Relaxed crystal structures

TlAgCa2O4 (Cmmm), relaxed in r2SCAN:
{"group": "Cmmm", "cell": {"a": 6.858, "b": 9.549, "c": 3.4}, "sites": [["Tl", "2a", 0, 0, 0], ["Ag", "2b", 0.5, 0, 0], ["Ca", "4f", 0.25, 0.25, 0.5], ["O", "4h", 0.2261, 0, 0.5], ["O", "4i", 0, 0.2444, 0]]}

Ag5Pb2O6 (P-31m), relaxed in r2SCAN:
{"group": "P-31m", "cell": {"a": 5.947, "c": 6.469}, "sites": [["Pb", "2d", "1/3", "2/3", 0.5], ["Ag", "2e", 0, 0, 0.2251], ["Ag", "3f", 0.5, 0, 0], ["O", "6k", 0.6216, 0, 0.6915]]}

AgBa2O4 (I4/mmm), relaxed in r2SCAN:
{"group": "I4/mmm", "cell": {"a": 4.16, "c": 13.058}, "sites": [["Ba", "4e", 0, 0, 0.3579], ["Ag", "2a", 0, 0, 0], ["O", "4c", 0, 0.5, 0], ["O", "4e", 0, 0, 0.1567]]}

KAg2BaO4 (P4/mmm), relaxed in r2SCAN:
{"group": "P4/mmm", "cell": {"a": 4.131, "c": 7.518}, "sites": [["Ba", "1c", 0.5, 0.5, 0], ["K", "1d", 0.5, 0.5, 0.5], ["Ag", "2g", 0, 0, 0.2753], ["O", "4i", 0, 0.5, 0.2413]]}

Ag2Ba3O6 (I4/mmm), relaxed in r2SCAN:
{"group": "I4/mmm", "cell": {"a": 4.175, "c": 21.186}, "sites": [["Ba", "2a", 0, 0, 0], ["Ba", "4e", 0, 0, 0.1793], ["Ag", "4e", 0, 0, 0.5938], ["O", "8g", 0, 0.5, 0.0867], ["O", "4e", 0, 0, 0.6994]]}

TlAgSr2O4 (Cmmm), relaxed in r2SCAN:
{"group": "Cmmm", "cell": {"a": 7.059, "b": 10.057, "c": 3.532}, "sites": [["Tl", "2a", 0, 0, 0], ["Ag", "2b", 0.5, 0, 0], ["Sr", "4f", 0.25, 0.25, 0.5], ["O", "4h", 0.2386, 0, 0.5], ["O", "4i", 0, 0.2225, 0]]}

K3Ag4O8 (Cmmm), relaxed in r2SCAN:
{"group": "Cmmm", "cell": {"a": 7.071, "b": 11.76, "c": 6.088}, "sites": [["K", "2a", 0, 0, 0], ["K", "4i", 0, 0.2946, 0], ["Ag", "4f", 0.25, 0.25, 0.5], ["Ag", "4h", 0.2369, 0, 0.5], ["O", "16r", 0.2342, 0.1256, 0.2812]]}

Cs4Ag5O10 (P2/m), relaxed in r2SCAN:
{"group": "P2/m", "cell": {"a": 6.963, "b": 6.454, "c": 8.996, "beta": 101.84}, "sites": [["Cs", "2m", 0.777, 0, 0.1341], ["Cs", "2m", 0.2646, 0, 0.3836], ["Ag", "1b", 0, 0.5, 0], ["Ag", "2n", 0.3868, 0.5, 0.218], ["Ag", "2n", 0.7936, 0.5, 0.4096], ["O", "4o", 0.1867, 0.296, 0.1167], ["O", "4o", 0.5877, 0.2966, 0.3184], ["O", "2k", 0, 0.297, 0.5]]}

Ra2AgO4 (I4/mmm), relaxed in r2SCAN:
{"group": "I4/mmm", "cell": {"a": 4.223, "c": 13.463}, "sites": [["Ra", "4e", 0, 0, 0.3577], ["Ag", "2a", 0, 0, 0], ["O", "4c", 0, 0.5, 0], ["O", "4e", 0, 0, 0.1524]]}

Ra3AgO4 (Pmmm), relaxed in r2SCAN:
{"group": "Pmmm", "cell": {"a": 3.932, "b": 4.312, "c": 9.733}, "sites": [["Ag", "1a", 0, 0, 0], ["O", "1e", 0, 0.5, 0], ["O", "2q", 0, 0, 0.2202], ["Ra", "2t", 0.5, 0.5, 0.2082], ["Ra", "1c", 0, 0, 0.5], ["O", "1h", 0.5, 0.5, 0.5]]}

K4Ag5O10 (P2/m), relaxed in r2SCAN:
{"group": "P2/m", "cell": {"a": 6.677, "b": 6.057, "c": 7.927, "beta": 96.52}, "sites": [["K", "2m", 0.8182, 0, 0.1526], ["K", "2m", 0.2834, 0, 0.3852], ["Ag", "1b", 0, 0.5, 0], ["Ag", "2n", 0.3915, 0.5, 0.2126], ["Ag", "2n", 0.7967, 0.5, 0.4068], ["O", "4o", 0.1882, 0.2799, 0.116], ["O", "4o", 0.5927, 0.2806, 0.3136], ["O", "2k", 0, 0.2785, 0.5]]}

Ra5Ag2O9 (I4/mmm), relaxed in r2SCAN:
{"group": "I4/mmm", "cell": {"a": 4.211, "c": 32.509}, "sites": [["Ra", "2a", 0, 0, 0], ["Ra", "4e", 0, 0, 0.4124], ["Ra", "4e", 0, 0, 0.2946], ["Ag", "4e", 0, 0, 0.1461], ["O", "2b", 0, 0, 0.5], ["O", "4e", 0, 0, 0.0822], ["O", "4e", 0, 0, 0.2093], ["O", "8g", 0, 0.5, 0.1466]]}

Ra2AgO4 (I4/mmm), relaxed in PBEsol:
{"group": "I4/mmm", "cell": {"a": 4.191, "c": 13.283}, "sites": [["Ra", "4e", 0, 0, 0.3574], ["Ag", "2a", 0, 0, 0], ["O", "4c", 0, 0.5, 0], ["O", "4e", 0, 0, 0.1539]]}
